Relaxed crystal structures

NdTiO2N (Pnma), relaxed in r2SCAN:
{"group": "Pnma", "cell": {"a": 5.474, "b": 8.009, "c": 5.443}, "sites": [["Nd", "4c", 0.0304, 0.25, 1.0033], ["Ti", "4b", 0, 0, 0.5], ["N", "4c", 0.4893, 0.25, 0.0487], ["O", "8d", 0.3063, 0.0243, 0.6938]]}

NdTiO2N (P212121), relaxed in r2SCAN:
{"group": "P2_12_12_1", "cell": {"a": 5.626, "b": 7.734, "c": 5.558}, "sites": [["Nd", "4a", 0.0407, 0.2595, 0.2406], ["Ti", "4a", 0.0191, 0.001, 0.7371], ["O", "4a", 0.4785, 0.2526, 0.3328], ["N", "4a", 0.2775, 0.0392, 0.9809], ["O", "4a", 0.7175, 0.9511, 0.5514]]}

Nd2Ti2O5Se2 (I4/mmm), relaxed in r2SCAN:
{"group": "I4/mmm", "cell": {"a": 3.875, "c": 24.267}, "sites": [["Nd", "4e", 0, 0, 0.3428], ["Ti", "4e", 0, 0, 0.0739], ["Se", "4e", 0, 0, 0.2018], ["O", "8g", 0, 0.5, 0.0914], ["O", "2a", 0, 0, 0]]}

Nd2TiO2N2 (Cmce), relaxed in r2SCAN:
{"group": "Cmce", "cell": {"a": 5.581, "b": 12.052, "c": 5.677}, "sites": [["Nd", "8f", 0, 0.3637, 0.014], ["Ti", "4a", 0, 0, 0], ["N", "8e", 0.25, 0.0157, 0.25], ["O", "8f", 0, 0.1729, 0.9408]]}

Nd2TiO2N2 (Cmce), no spin, relaxed in r2SCAN:
{"group": "Cmce", "cell": {"a": 5.581, "b": 12.052, "c": 5.676}, "sites": [["Nd", "8f", 0, 0.1363, 0.486], ["Ti", "4a", 0, 0, 0], ["O", "8f", 0, 0.1729, 0.0592], ["N", "8e", 0.25, 0.4843, 0.25]]}

Nd2TiO2N2 (P4/nmm), no spin, relaxed in r2SCAN:
{"group": "P4/nmm", "origin": 2, "cell": {"a": 4.014, "c": 12.409}, "sites": [["Nd", "2c", 0.25, 0.25, 0.0981], ["Nd", "2c", 0.25, 0.25, 0.3797], ["Ti", "2c", 0.25, 0.25, 0.7249], ["O", "2c", 0.25, 0.25, 0.5737], ["O", "2a", 0.75, 0.25, 0], ["N", "4f", 0.75, 0.25, 0.2566]]}

Nd2TiN2S2 (I4/mmm), relaxed in r2SCAN:
{"group": "I4/mmm", "cell": {"a": 4.038, "c": 14.546}, "sites": [["Nd", "4e", 0, 0, 0.3828], ["Ti", "2a", 0, 0, 0], ["N", "4c", 0, 0.5, 0], ["S", "4e", 0, 0, 0.1751]]}

Nd2TiN2S2 (Fmm2), relaxed in r2SCAN:
{"group": "Fmm2", "cell": {"a": 14.542, "b": 5.72, "c": 5.718}, "sites": [["Nd", "8d", 0.3826, 0, 0], ["Ti", "4a", 0, 0, 0.011], ["N", "8c", 0, 0.2505, 0.2395], ["S", "8d", 0.1751, 0, -0.002]]}

NdTiO2N (P21/c), no spin, relaxed in r2SCAN:
{"group": "P2_1/c", "cell": {"a": 7.758, "b": 5.565, "c": 5.576, "beta": 90.12}, "sites": [["Nd", "4e", 0.2305, 0.9902, 0.0273], ["Ti", "2c", 0, 0.5, 0], ["Ti", "2d", 0.5, 0.5, 0], ["O", "4e", 0.2603, 0.078, 0.4875], ["N", "4e", 0.0378, 0.726, 0.2757], ["O", "4e", 0.4535, 0.7306, 0.2704]]}

NdAgTi2O6 (Cmcm), relaxed in r2SCAN:
{"group": "Cmcm", "cell": {"a": 7.649, "b": 7.756, "c": 7.728}, "sites": [["Ag", "4c", 0, 0.0042, 0.25], ["Nd", "4c", 0, 0.5068, 0.25], ["Ti", "8d", 0.25, 0.25, 0], ["O", "8e", 0.2924, 0, 0], ["O", "8f", 0, 0.2352, 0.552], ["O", "8g", 0.2016, 0.2473, 0.25]]}

Nd2TiO2N2 (P42/ncm), no spin, relaxed in r2SCAN:
{"group": "P4_2/ncm", "origin": 2, "cell": {"a": 5.643, "c": 12.018}, "sites": [["Nd", "8i", 0.9867, 0.9867, 0.3635], ["Ti", "4d", 0, 0, 0], ["N", "4e", 0.25, 0.25, 0.9752], ["N", "4a", 0.75, 0.25, 0], ["O", "8i", 0.0476, 0.0476, 0.173]]}

NaNdTi2O6 (Cmcm), relaxed in r2SCAN:
{"group": "Cmcm", "cell": {"a": 7.618, "b": 7.741, "c": 7.687}, "sites": [["Na", "4c", 0, 0.0044, 0.25], ["Nd", "4c", 0, 0.5064, 0.25], ["Ti", "8d", 0.25, 0.25, 0], ["O", "8e", 0.2869, 0, 0], ["O", "8f", 0, 0.2346, 0.5515], ["O", "8g", 0.2009, 0.2476, 0.25]]}

Nd2Ti2O5S2 (I4/mmm), relaxed in HSE06:
{"group": "I4/mmm", "cell": {"a": 3.832, "c": 23.239}, "sites": [["Nd", "4e", 0, 0, 0.335], ["Ti", "4e", 0, 0, 0.0768], ["S", "4e", 0, 0, 0.2032], ["O", "8g", 0, 0.5, 0.0956], ["O", "2a", 0, 0, 0]]}

Nd2Ti2O5Se2 (Cmmm), relaxed in r2SCAN:
{"group": "Cmmm", "cell": {"a": 3.837, "b": 27.443, "c": 3.833}, "sites": [["Nd", "4j", 0, 0.3598, 0.5], ["Ti", "4i", 0, 0.0654, 0], ["Se", "4i", 0, 0.1829, 0], ["O", "2a", 0, 0, 0], ["O", "4j", 0, 0.0817, 0.5], ["O", "4i", 0, 0.4184, 0]]}

Nd2Ti2O5Se2 (C2/m), relaxed in r2SCAN:
{"group": "C2/m", "cell": {"a": 10.523, "b": 3.951, "c": 10.456, "beta": 98.6}, "sites": [["Nd", "4i", 0.3294, 0, 0.3451], ["Ti", "4i", 0.8505, 0, 0.0641], ["Se", "4i", 0.6196, 0, 0.3757], ["O", "2a", 0, 0, 0], ["O", "4i", 0.6905, 0, 0.9427], ["O", "4i", 0.8667, 0, 0.2349]]}
